Relaxed point defects in ZnSnP4O12 (C2/c)

Each is one defect in a periodic cell, named by the atoms that it adds and removes. Nearby atoms may have rearranged, and its site needn't be the most stable one. Unless it was free, the lattice is the bulk crystal's, which may come from another functional.

One O vacancy (O71P24Sn6Zn6, charge +2), loosely relaxed in r2SCAN:
107
Lattice="-5.4292 0 9.179 7.0162 0 9.3355 -6.2227 12.8014 -0.0782" pbc="T T T"
O -1.155 3.018 1.04
O -4.128 7.86 1.595
O 0.22 0.988 1.651
P -4.982 12.655 1.847
Zn -1.366 4.429 2.328
P -4.161 8.503 2.902
O -3.06 9.653 3.004
O -5.432 11.946 3.096
O -5.51 9.132 3.279
O -1.824 6.107 3.521
O -1.756 3.216 3.862
O -3.835 7.565 4.123
P -2.569 10.516 4.26
P -2.521 2.121 4.462
P -2.814 6.442 4.603
Sn -5.814 10.65 4.603
O -1.488 1.003 4.969
O -1.585 9.541 4.995
O -3.809 10.743 5.132
O -3.62 5.366 5.195
O 2.524 1.141 5.545
O -3.507 2.441 5.564
O -2.055 7.212 5.769
O -6.135 12.197 5.883
O -6.075 9.315 6.132
O -8.615 11.798 6.089
P -1.247 0.103 6.241
O -0.274 4.818 6.213
O 0.135 8.262 6.243
P -1.331 8.567 6.239
Zn -3.921 4.224 6.713
Zn 2.274 0.022 7.14
O -8.126 8.261 7.217
P -6.715 8.692 7.342
O -1.998 9.064 7.449
O -1.295 0.808 7.517
P -0.685 4.309 7.529
O -2.013 12.376 7.482
O -2.095 3.782 7.68
O -5.791 7.464 7.737
P 5.637 0.037 7.795
O 0.324 3.154 7.958
O -4.38 5.462 8.181
O -4.614 11.175 8.214
O 0.158 11.479 8.182
O 1.637 6.645 8.293
O 1.754 9.614 8.529
O 1.624 1.134 8.561
O -6.621 9.686 8.577
O -0.531 5.372 8.692
P -5.154 6.506 8.879
O 5.614 0.928 9.078
P 0.838 2.232 9.143
Sn -8.491 6.382 9.107
Sn -2.32 10.627 9.207
P -5.618 10.731 9.248
Sn -2.521 2.012 9.264
P 0.564 6.344 9.306
P 0.956 10.612 9.261
P -5.704 2.034 9.513
O -4.134 7.508 9.587
O -6.219 6.088 9.847
O -10.492 11.652 9.779
O 1.878 3.163 9.877
O -0.191 7.456 9.907
O -6.426 11.712 9.988
O -0.328 1.89 10.053
O -4.818 9.825 10.295
O -0.059 10.179 10.296
O 1.153 5.467 10.496
O -2.583 3.577 10.903
O 3.511 4.728 10.868
P -4.12 8.489 10.852
O -2.499 12.214 10.944
P 2.078 4.268 11.004
O -2.768 0.338 11.124
O -2.679 8.863 11.06
Zn -0.681 8.534 11.416
Zn -0.606 0.171 11.575
O -4.627 4.629 12.049
O -4.903 7.974 11.983
O 1.539 0.25 12.099
P -3.197 4.182 12.102
P -3.22 12.756 12.104
O 1.591 3.805 12.314
O -2.319 5.464 12.511
O 3.712 1.32 12.661
O -1.067 1.721 13.008
O -0.808 7.381 12.987
O -7.249 11.682 12.97
O -3.078 3.229 13.383
O -0.798 10.561 13.403
O -3.016 11.801 13.386
P -1.618 6.337 13.661
Sn -4.947 6.396 13.76
Sn 1.239 2.048 13.965
P -2.089 2.158 14.017
P -2.068 10.861 14.21
O -0.609 5.288 14.307
O -2.662 6.756 14.654
O -2.836 9.728 14.728
O -1.323 3.018 15.133
O 0.987 3.849 15.545
P -0.454 4.3 15.548
O 0.952 0.618 15.843
Zn -3.273 8.387 16.172
O -1.019 4.856 16.788

One interstitial O atom (O73P24Sn6Zn6, charge -2), loosely relaxed in r2SCAN:
109
Lattice="-5.4292 0 9.179 7.0162 0 9.3355 -6.2227 12.8014 -0.0782" pbc="T T T"
O -4.067 10.343 1.301
O -4.059 7.699 1.586
Zn -1.028 4.287 1.989
O -5.282 11.972 2.859
P -4.11 8.22 2.96
O -5.334 8.996 3.339
O -2.775 9.012 3.32
O -1.762 3.273 3.512
O -4.09 6.98 3.954
P -2.43 2.138 4.182
O -1.787 6.058 4.24
P -2.294 10.302 4.161
Sn -5.644 10.658 4.708
Sn 0.325 6.281 4.898
O -3.477 10.865 4.881
O -1.317 1.369 5.025
P -3.051 6.38 4.972
O -3.614 2.349 5.069
O -1.347 9.598 5.216
O -8.331 11.848 5.343
O 2.291 1.214 5.501
O -3.785 5.33 5.693
O -2.747 7.602 5.942
P -1.435 0.278 6.207
O -0.285 7.744 6.417
P -1.546 8.544 6.387
O -5.004 8.983 6.528
O -6.268 12.714 6.504
O -0.21 4.847 6.568
O -7.494 8.747 6.739
Zn 2.065 0.054 7.099
Zn -4.412 4.309 7.2
O -2.393 0.683 7.251
O -2.163 12.578 7.305
P -6.159 8.7 7.392
O -2.298 3.868 7.646
O -1.997 9.198 7.629
P -0.855 4.212 7.735
O -0.067 11.485 7.71
O -4.724 2.562 8.002
O -0.081 2.858 8.068
O -6.028 7.253 8.067
O -4.284 11.16 8.281
O 5.77 1.044 8.592
O 1.72 1.244 8.552
O -6.244 9.642 8.682
O -4.404 5.488 8.764
O 1.406 6.44 8.812
Sn 3.555 6.562 9.017
Sn -1.837 10.889 8.999
P -5.736 2.132 9.099
O -0.661 5.064 9.06
Sn -2.782 1.957 9.24
P 0.839 2.211 9.206
P -5.304 6.535 9.295
P -5.322 10.795 9.309
O -10.746 11.84 9.431
P 1.759 10.203 9.506
O -6.666 3.214 9.581
O 1.772 3.451 9.561
P 0.298 6.108 9.764
O -6.197 11.853 9.84
O -4.396 7.685 9.861
O 0.504 9.636 10.066
O -4.873 1.552 10.2
O -6.379 6.108 10.255
O -0.559 7.153 10.333
O 0.004 1.829 10.374
O 3.422 5.017 10.479
O -4.65 10.043 10.528
O -3.162 12.57 10.55
O -8.697 12.792 10.721
P -9.884 11.898 10.811
P 2.176 4.259 10.852
O -2.312 3.758 11.033
O 0.936 5.268 10.98
P -4.171 8.641 11.139
O -2.707 8.758 11.31
Zn -0.52 0.18 11.516
Zn -0.693 8.688 11.585
O -4.602 4.491 11.921
P 2.941 0.136 12.032
O 2.282 3.434 12.054
P -3.141 4.269 12.129
O -5.039 8.232 12.255
O 4.181 1.069 12.403
O 1.62 0.721 12.493
O -6.916 11.21 12.507
O -2.567 5.696 12.646
O -0.929 10.4 12.695
O -3.087 11.708 12.939
O -1.212 1.58 13.039
O -0.73 7.349 13.127
O -3.009 3.366 13.451
P -1.988 10.851 13.659
P -1.683 6.419 13.761
Sn 1.234 2.352 13.921
P -2.176 2.135 14.037
O -0.896 5.182 14.362
O -2.754 9.831 14.408
O -2.588 6.984 14.831
O -1.342 2.881 15.197
O 0.74 0.609 15.292
P -0.887 4.325 15.725
Zn -2.401 8.679 15.897
O 0.529 4.282 16.145
P 0.155 0.019 16.53
O -1.918 4.801 16.677
O -3.125 9.633 17.433

One interstitial Zn atom (O72P24Sn6Zn7, charge +2), loosely relaxed in r2SCAN:
109
Lattice="-5.4292 0 9.179 7.0162 0 9.3355 -6.2227 12.8014 -0.0782" pbc="T T T"
O -1.029 3.151 0.888
O -3.013 7.983 1.616
P -4.879 12.726 1.777
Zn -1.371 4.484 2.309
O -5.295 8.804 2.46
P -3.86 8.495 2.714
O -5.641 12.172 2.909
O -3.168 9.862 3.286
O -1.684 3.15 3.733
O -1.734 6.082 3.824
O -3.816 7.523 3.997
P -2.497 2.077 4.319
Sn -5.75 10.446 4.489
P -2.46 10.633 4.491
O -1.483 0.917 4.749
P -2.86 6.498 4.747
O -1.422 9.563 5.004
O -3.688 5.456 5.383
O -3.418 2.426 5.473
O -3.459 10.998 5.544
O 2.548 1.262 5.603
O -8.46 11.644 5.81
O -2.264 7.414 5.919
O -6.035 12.295 5.873
P -1.209 0.04 6.028
O 0.183 8.028 6.027
P -1.216 8.571 6.217
O -6.661 9.167 6.232
O -0.547 5.188 6.42
Zn -4.066 4.197 6.867
Zn -4.065 12.58 6.876
O -1.504 0.795 7.264
P -6.932 8.564 7.537
O -1.503 9.182 7.514
P -0.74 4.398 7.633
O 0.381 3.248 7.718
O -8.326 8.012 7.738
O -2.1 3.734 7.785
O -5.865 7.428 7.839
P 5.504 0.059 7.907
O -2.11 12.3 7.895
O 0.32 11.67 7.951
O -4.671 10.969 8.185
O 1.745 1.244 8.331
O -4.741 2.421 8.31
O 1.414 6.805 8.333
O -4.467 5.445 8.356
O -6.735 9.575 8.735
Sn -2.47 1.798 8.898
P 1.008 2.374 8.898
O -0.491 5.219 8.97
P -5.282 6.492 9.003
P 0.988 10.759 9.109
O 5.769 0.922 9.197
P -5.673 10.624 9.243
Sn 3.849 6.313 9.299
Sn -2.381 10.45 9.281
P 0.476 6.425 9.429
P -5.654 2.077 9.469
O 1.991 3.407 9.621
O -10.469 11.816 9.632
O -4.309 7.498 9.759
O -6.467 11.759 9.777
O -0.128 2.063 9.871
O -6.41 6.087 9.926
O -0.372 7.432 10.088
O -0.106 10.369 10.076
O -4.973 9.843 10.447
O -4.783 1.32 10.582
O 1.314 5.646 10.581
O -2.474 12.189 10.857
P 2.039 4.279 10.977
P -4.279 8.483 11.033
O -2.308 3.616 11.094
O -2.62 0.199 11.188
O -2.846 8.799 11.293
O 3.445 4.523 11.356
Zn -6.767 12.514 11.456
Zn -0.569 3.003 11.553
Zn -0.557 8.75 11.552
O -4.579 4.537 11.756
O 1.509 0.197 11.896
O 1.164 3.625 12.012
P -3.249 12.731 11.985
P -3.174 4.284 12.129
O -5.131 7.981 12.13
O 3.655 1.327 12.533
O -2.433 5.647 12.511
O -0.747 7.43 13.008
O -1.011 10.363 13.01
O -7.074 11.754 13.136
O -1.001 2.084 13.251
O -3.092 11.813 13.304
O -3.125 3.42 13.489
P -1.597 6.425 13.665
Sn -4.968 6.329 13.794
P -2.108 10.747 13.976
O -0.631 5.219 14.126
Sn 1.325 1.788 14.204
P -2.142 2.393 14.218
O -2.907 9.712 14.651
O -2.537 6.805 14.76
O 0.97 3.725 15.306
O -1.521 3.271 15.399
P -0.382 4.403 15.464
O 0.358 0.836 15.861
Zn -3.276 8.383 16.133
O -0.55 5.203 16.675
O -3.648 9.728 17.601

One interstitial Sn atom (O72P24Sn7Zn6, charge +4), relaxed in r2SCAN:
109
Lattice="-5.4292 0 9.179 7.0162 0 9.3355 -6.2227 12.8014 -0.0782" pbc="T T T"
O -1.032 3.084 0.601
Sn -2.667 6.158 1.32
O -3.496 7.991 1.709
Zn -0.613 3.419 2.404
O -5.659 8.897 2.685
P -4.228 8.614 2.872
O -5.319 12.334 2.915
O -3.458 9.945 3.208
O -2.227 6.185 3.384
O -1.49 3.115 4.016
O -4.062 7.693 4.163
P -2.616 10.694 4.367
P -2.437 2.083 4.54
Sn 0.321 6.302 4.568
P -3.12 6.492 4.599
Sn -5.833 10.766 4.646
O -1.719 9.485 4.882
O -1.572 0.879 5.098
O -3.875 5.409 5.229
O -3.611 11.084 5.424
O 2.561 1.074 5.534
O -3.453 2.523 5.529
O -2.139 7.146 5.66
O -8.46 11.446 5.872
P -1.535 8.557 6.148
O -0.05 8.228 6.172
O -6.184 12.358 6.327
P -7.637 12.765 6.316
O 0.402 4.954 6.445
O -5.775 9.098 6.446
Zn -3.983 4.127 6.857
Zn -4.064 12.599 6.946
O -1.926 4.162 7.235
O -8.061 8.349 7.326
O -2.188 9.045 7.357
P -0.479 4.363 7.475
P -0.585 12.703 7.472
O -2.009 0.536 7.611
P -6.566 8.581 7.559
O -2.009 12.224 7.622
O 0.135 2.932 7.88
O 0.366 11.469 7.882
O -6.081 7.117 8.024
O -4.556 2.367 8.183
O 1.435 6.885 8.329
O 1.858 1.178 8.402
O -4.564 11.067 8.412
O -4.31 5.389 8.468
O 5.851 0.906 8.767
O -0.347 5.194 8.858
O -6.476 9.439 8.88
P 0.954 2.157 9.014
P -5.142 6.41 9.108
P -5.615 2.01 9.159
Sn -2.229 2.218 9.241
P 1.012 10.771 9.187
Sn -2.355 10.616 9.269
P 0.499 6.379 9.44
P -5.572 10.64 9.445
O 1.853 3.345 9.607
O -10.438 11.868 9.581
O -4.295 7.603 9.68
O -0.066 1.708 10.029
O -0.326 7.387 10.107
O -6.467 11.632 10.05
O -6.091 5.934 10.225
O -0.049 10.433 10.169
O -4.962 1.307 10.468
O 1.457 5.657 10.497
O -4.762 9.883 10.602
O -2.606 0.545 10.803
P -4.032 0.055 10.894
P 1.934 4.186 10.936
O -2.626 12.354 10.853
P -4.139 8.471 11.036
O -2.06 3.817 11.191
O 3.427 4.412 11.19
O -2.688 8.675 11.245
Zn -0.552 0.186 11.526
Zn -0.685 8.661 11.679
O 1.127 3.655 12.031
O -4.444 4.384 12.013
O -4.984 7.91 12.114
P 3.035 0.116 12.164
O 1.577 0.526 12.185
P -2.967 4.201 12.269
O 3.873 1.426 12.593
O -2.605 5.655 12.891
O -1.123 10.362 12.927
O -7.174 11.683 12.909
O -0.979 1.669 13.047
O -0.83 7.389 13.282
O -3.012 11.995 13.372
O -2.886 3.265 13.55
Sn 1.2 2.083 13.83
P -1.601 6.325 13.926
P -2.146 10.791 13.922
P -1.993 2.067 14.088
O -0.663 5.12 14.358
O -3.08 9.743 14.417
O -2.488 6.673 15.131
O -1.15 2.814 15.248
O 0.663 0.407 15.431
P -0.49 4.189 15.644
O 0.941 4.012 15.913
Zn -3.964 9.232 15.972
O -1.347 4.739 16.762
Sn -2.008 6.622 17.188
O -3.581 9.683 17.759

One interstitial Sn atom (O72P24Sn7Zn6, charge +2), loosely relaxed in r2SCAN:
109
Lattice="-5.4292 0 9.179 7.0162 0 9.3355 -6.2227 12.8014 -0.0782" pbc="T T T"
O -1.077 3.228 0.783
P 1.198 0.037 1.897
O -4.852 8.473 2.247
Zn -1.375 4.351 2.343
P -3.428 8.597 2.699
O -5.839 12.328 2.944
O -3.181 10.077 3.233
O -1.723 5.951 3.714
O -1.703 3.12 3.8
O -3.439 7.742 4.082
Sn -5.763 10.538 4.351
P -2.488 2.09 4.489
P -2.44 10.779 4.473
Sn 0.457 6.291 4.644
P -2.706 6.484 4.727
O -1.429 1.036 5.024
O -1.545 9.576 4.979
O -3.682 5.547 5.324
O -3.508 11.122 5.474
O 2.368 1.311 5.551
O -3.444 2.497 5.575
O -8.543 11.673 5.782
O -1.905 7.228 5.882
O -6.091 12.157 5.856
O 0.261 8.347 6.083
P -7.456 12.783 6.098
P -1.195 8.645 6.222
O -6.605 9.317 6.151
O -0.119 4.628 6.354
Zn -4.017 4.054 6.806
Zn -4.162 12.644 6.761
P -6.857 8.607 7.408
O -1.462 0.543 7.512
O -1.76 9.161 7.474
O -5.796 7.422 7.551
O -8.245 8.044 7.601
O -2.08 3.72 7.733
P -0.666 4.239 7.656
O -2.111 12.476 7.665
P 5.572 0.075 7.763
O -4.422 5.438 8.147
O 0.14 11.557 8.1
O -4.701 2.503 8.297
O 0.281 3.14 8.312
O 1.293 7.067 8.282
O -4.638 10.99 8.339
O 1.503 0.952 8.377
O -0.624 5.447 8.714
P -5.232 6.506 8.745
O -6.612 9.48 8.699
O 5.763 1.02 9.014
Sn -2.481 10.739 9.13
Sn -2.442 1.94 9.189
P 0.869 1.975 9.214
P 1.005 10.74 9.192
P 0.608 6.249 9.298
Sn -8.476 6.569 9.307
P -5.686 2.158 9.373
P -5.668 10.552 9.359
O -4.258 7.511 9.501
O 1.606 5.063 9.668
O -6.361 6.148 9.674
O -10.593 11.902 9.703
O 2.041 2.69 10.034
O -6.519 11.544 10.026
O -0.227 1.6 10.183
O 0.047 10.149 10.189
O -4.891 9.725 10.484
O -4.909 1.404 10.561
O 0.135 6.9 10.585
P 2.113 4.062 10.812
O -2.509 3.662 10.897
P -4.163 8.346 10.857
O -2.601 12.314 10.859
O -7.771 8.199 10.967
O -2.712 8.672 11
O 3.53 4.4 11.104
O -2.775 0.291 11.278
Zn -0.845 8.893 11.438
Zn -0.59 0.065 11.524
O 1.121 4.148 11.932
O -4.681 4.647 11.89
P -3.245 4.248 12.026
O -4.855 7.726 11.995
O 1.49 0.321 12.096
P -3.283 12.765 12.088
O -2.464 5.614 12.489
Sn 1.186 6.49 12.583
O 3.724 1.233 12.743
O -0.852 7.43 12.993
O -1.023 10.393 12.978
O -7.011 11.859 13.125
O -1.04 2.006 13.302
O -3.172 11.687 13.268
O -3.165 3.376 13.362
P -1.752 6.403 13.661
Sn 1.1 2.032 13.957
P -2.119 10.738 13.972
P -2.224 2.374 14.155
O -0.731 5.328 14.25
O -2.828 9.634 14.623
O -2.699 6.861 14.698
O -1.709 3.298 15.369
O 0.762 3.821 15.476
P -0.61 4.425 15.602
O 0.696 0.649 15.699
Zn -3.309 8.496 16.183
O -0.965 5.185 16.803
O -3.507 9.867 17.624

Zn in place of one O atom (O71P24Sn6Zn7, charge +2), loosely relaxed in r2SCAN:
108
Lattice="-5.4292 0 9.179 7.0162 0 9.3355 -6.2227 12.8014 -0.0782" pbc="T T T"
O -4.007 8.257 1.478
Zn -1.336 4.344 2.257
P -4.232 8.714 2.849
O -5.028 12.037 2.786
O -5.63 9.209 3.177
O -3.178 9.851 3.188
O -1.928 6.153 3.48
O -1.793 3.142 3.901
O -3.948 7.635 3.964
P -2.581 10.661 4.426
P -2.96 6.531 4.492
P -2.613 2.128 4.575
Sn -5.957 10.878 4.633
O -3.83 5.459 5.037
O -1.608 9.592 5.088
O -1.736 0.953 5.168
O -3.699 11.006 5.374
O 2.358 1.185 5.669
O -3.563 2.612 5.683
O -2.274 7.264 5.746
O -8.524 11.44 5.875
O -6.043 9.04 6.134
O -0.025 8.136 6.321
P -1.471 8.553 6.291
O 0.459 4.965 6.4
P -1.71 0.02 6.488
Zn -3.829 4.553 6.685
O -6.537 12.644 6.837
Zn -4.045 12.601 6.985
O -1.863 4.252 7.236
O -1.903 12.491 7.195
Zn -4.314 1.661 7.302
O -8.086 8.064 7.366
P -6.636 8.472 7.355
O -2.704 0.567 7.471
P -0.403 4.42 7.46
O -2.099 9.029 7.536
P -0.5 12.758 7.575
O -5.803 7.165 7.791
O 0.157 2.952 7.862
O 0.206 11.369 7.938
O -4.515 11.002 8.192
O -4.274 5.293 8.392
O 1.721 6.808 8.411
O 1.776 1.105 8.52
O -6.474 9.436 8.622
O -0.234 5.239 8.836
O 5.762 0.751 9.046
P 0.942 2.2 9.022
P -5.11 6.364 8.996
P 1.077 10.634 9.077
Sn -8.501 6.567 9.178
P -5.533 10.567 9.206
P -5.598 1.918 9.291
Sn -2.168 10.648 9.295
P 0.703 6.384 9.441
O -10.407 11.81 9.429
Sn -2.195 2.368 9.546
O 1.895 3.336 9.571
O -4.113 7.468 9.572
O -6.308 3.056 9.916
O -6.378 11.572 9.879
O -6.119 5.976 10.021
O -0.127 1.844 10.065
O -0.129 7.384 10.127
O 0.098 10.245 10.149
O -4.746 9.773 10.352
O -4.824 1.181 10.539
O 1.517 5.584 10.564
O -2.468 0.432 10.668
O -2.476 8.898 10.732
P -10.125 12.708 10.709
P -3.929 8.469 10.787
P 2.181 4.174 10.891
O 3.645 4.384 10.994
O -2.751 12.283 11.04
O -2.442 3.499 11.297
Zn -6.76 12.716 11.393
Zn -0.531 8.655 11.647
O 1.411 3.596 12.019
O -4.712 4.431 12.082
O -4.453 7.975 12.061
O 1.352 0.404 12.243
P 2.817 0.005 12.318
P -3.275 4.163 12.335
O -2.56 5.555 12.633
O 3.511 1.374 12.822
O -1.255 10.311 12.981
O -7.175 11.737 13.031
O -0.896 7.344 13.108
O -1.214 1.821 13.19
O -3.243 11.85 13.496
Sn 0.938 2.264 13.657
O -3.143 3.376 13.703
P -1.752 6.347 13.774
Sn -5.027 6.488 13.819
P -2.271 10.68 14.018
P -2.2 2.22 14.266
O -0.842 5.2 14.392
O -3.111 9.637 14.629
O -2.803 6.798 14.756
O -1.385 2.972 15.416
P -0.59 4.349 15.739
O 1.198 0.642 15.849
O 0.867 4.029 15.786
Zn -3.286 8.333 16.121
O -1.26 4.979 16.893
O -3.515 9.637 17.58

Sn in place of one O atom (O71P24Sn7Zn6, charge +2), loosely relaxed in r2SCAN:
108
Lattice="-5.4292 0 9.179 7.0162 0 9.3355 -6.2227 12.8014 -0.0782" pbc="T T T"
O -1.365 2.905 1.068
O 0.407 1.169 1.547
O -3.852 8.033 1.47
Zn -1.336 4.415 2.376
O -4.948 11.952 2.735
P -4.178 8.562 2.801
O -5.578 9.088 3.035
O -3.125 9.694 3.153
O -1.96 6.072 3.467
O -1.546 3.043 3.832
O -3.984 7.512 3.976
P -2.369 1.9 4.254
P -2.53 10.539 4.376
P -2.962 6.439 4.502
Sn -5.881 10.798 4.602
O -3.639 2.13 5.012
O -1.517 9.498 5.028
O -1.423 0.901 5.061
O -3.783 5.377 5.157
O -3.635 10.844 5.349
O 2.364 0.955 5.41
O -2.236 7.195 5.723
O -8.416 11.515 5.899
O 0.056 8.023 6.224
P -1.39 8.473 6.233
O -6.177 9.11 6.276
P -1.45 0.069 6.429
O 0.742 5.015 6.392
O -6.258 12.515 6.664
Zn -3.394 4.857 6.944
Zn -4.144 12.609 6.947
O -1.603 4.239 7.034
O -1.928 12.599 7.146
Sn -4.976 2.789 7.296
P -0.17 4.448 7.39
O -2.268 0.743 7.467
O 3.29 4.765 7.529
P -6.709 8.567 7.533
O -1.976 8.939 7.496
O -8.14 8.064 7.558
P 5.655 0.05 7.74
O 0.345 3 7.814
O 0.2 11.467 7.854
O -5.801 7.317 7.977
O -4.527 10.992 8.37
O 1.86 1.127 8.506
O -4.213 5.495 8.543
O 1.708 6.948 8.48
O -0.197 5.294 8.752
O -6.596 9.58 8.762
P 0.988 2.191 9.019
P 1.038 10.743 9.033
O 5.6 0.646 9.229
P -5.127 6.494 9.168
Sn -2.216 10.667 9.224
Sn -2.241 2.312 9.285
Sn 3.831 6.395 9.275
P 0.663 6.443 9.447
P -5.595 10.661 9.378
O -10.488 11.969 9.362
P -5.93 1.907 9.587
O 1.895 3.278 9.711
O -4.179 7.574 9.823
O -0.192 1.812 9.914
O -6.391 11.733 10.006
O -6.155 5.999 10.117
O -0.224 7.398 10.129
O 0.077 10.351 10.115
O 1.47 5.606 10.54
O -2.597 0.574 10.63
O -4.931 9.819 10.567
P -10.212 12.755 10.706
O -2.532 9.07 10.798
O -3.089 11.971 10.931
P 2.033 4.188 11.003
P -3.972 8.628 10.979
O -2.185 3.585 11.107
O 3.458 4.365 11.319
Zn -0.742 0.093 11.567
Zn -0.559 8.674 11.678
O -4.576 4.317 11.753
O 1.073 3.678 12.026
P -3.162 4.081 12.11
P -3.229 12.77 12.153
O 1.667 0.721 12.344
O 4.218 0.987 12.321
O -4.349 8.162 12.316
O -2.578 5.465 12.683
O -1.106 1.618 13.039
O -1.193 10.273 13.035
O -7.146 11.621 12.965
O -0.807 7.201 13.059
O -3.13 3.124 13.388
O -3.116 11.894 13.477
Sn 1.137 2.357 13.65
P -1.73 6.29 13.759
Sn -4.897 6.447 13.778
P -2.203 2.005 14.019
P -2.181 10.736 14.073
O -0.904 5.151 14.516
O -2.784 6.886 14.669
O -3.053 9.741 14.718
O -1.494 2.803 15.204
P -1.1 4.219 15.822
O 1.141 0.939 16.101
Zn -3.248 8.404 16.145
O 0.262 4.023 16.425
O -3.52 9.744 17.581

Sn in place of one Zn atom (O72P24Sn7Zn5, charge +2), relaxed in r2SCAN:
108
Lattice="-5.4292 0 9.179 7.0162 0 9.3355 -6.2227 12.8014 -0.0782" pbc="T T T"
O -1.074 3.092 0.823
O -3.386 8.004 1.616
Sn -1.356 4.444 2.296
P -4.033 8.529 2.825
O -5.494 8.847 2.834
O -5.511 12.229 2.88
O -3.277 9.868 3.272
O -1.935 5.937 3.576
O -1.63 3.093 3.772
O -3.795 7.56 4.091
P -2.514 2.062 4.427
P -2.506 10.651 4.437
Sn -5.792 10.63 4.573
P -2.898 6.407 4.662
O -1.542 0.95 4.969
O -1.544 9.507 4.999
O -3.714 5.395 5.342
O 2.471 1.122 5.443
O -3.478 2.537 5.456
O -3.524 11.035 5.473
O -1.99 7.156 5.727
O -8.343 11.482 5.78
P -1.361 8.55 6.243
O -6.116 12.47 6.226
P -1.346 0.021 6.27
O 0.119 8.237 6.309
O -6.077 8.998 6.327
O 0.133 4.897 6.428
Zn -4.076 4.141 6.88
Zn -4.075 12.656 6.88
O -2.063 8.988 7.449
O -2 0.593 7.453
O -2 3.994 7.545
O -8.264 8.243 7.457
P -6.784 8.556 7.53
O -2.03 12.474 7.543
P -0.539 4.308 7.597
P 5.645 0.026 7.657
O 0.216 2.943 7.961
O -6.157 7.159 8.042
O 0.198 11.487 7.985
O -4.663 2.532 8.31
O -4.618 11.031 8.297
O -4.44 5.39 8.421
O 1.596 6.811 8.36
O 1.823 1.121 8.472
O -6.602 9.508 8.778
O -0.297 5.191 8.91
O 5.841 0.951 8.961
P 0.995 2.151 9.113
P -5.247 6.407 9.104
Sn -2.277 2.092 9.219
Sn -2.35 10.629 9.194
P 0.981 10.726 9.157
P -5.625 2.059 9.342
P -5.633 10.649 9.338
P 0.632 6.358 9.439
O -10.526 11.881 9.562
O 1.976 3.281 9.688
O -4.344 7.556 9.674
O -6.472 11.682 9.965
O -0.03 1.774 10.148
O -0.192 7.358 10.12
O -6.208 5.939 10.192
O -0.026 10.3 10.18
O -4.864 1.34 10.531
O 1.555 5.593 10.525
O -4.86 9.864 10.499
O -2.629 0.346 10.948
O -2.638 3.713 10.925
P -4.106 8.523 10.943
O -2.646 8.84 10.935
O -2.629 12.241 10.879
P -10.303 12.779 10.856
P 2.181 4.191 10.965
O 3.678 4.431 11.038
Zn -0.56 0.135 11.557
Zn -0.563 8.71 11.556
P -3.305 4.196 12.135
O -4.802 4.44 12.065
P -3.263 12.786 12.086
O 1.508 0.351 12.156
O 1.508 3.706 12.17
O -4.754 7.994 12.15
O 3.745 1.346 12.569
O -2.675 5.595 12.578
O -1.096 10.299 12.92
O -1.094 1.77 12.958
O -0.925 7.358 12.993
O -7.09 11.682 12.994
O -3.099 3.282 13.408
O -3.038 11.885 13.377
P -1.757 6.359 13.668
Sn 1.153 2.094 13.884
P -2.107 10.725 13.94
P -2.123 2.15 13.988
Sn -4.881 6.506 14.014
O -0.833 5.191 14.2
O -2.978 9.714 14.57
O -2.724 6.816 14.742
O -1.35 2.942 15.144
P -0.593 4.304 15.51
O 0.868 3.986 15.56
O 0.869 0.605 15.655
Zn -3.278 8.586 16.135
O -1.261 4.892 16.682
O -3.584 9.714 17.697
Sn -1.679 6.512 18.27
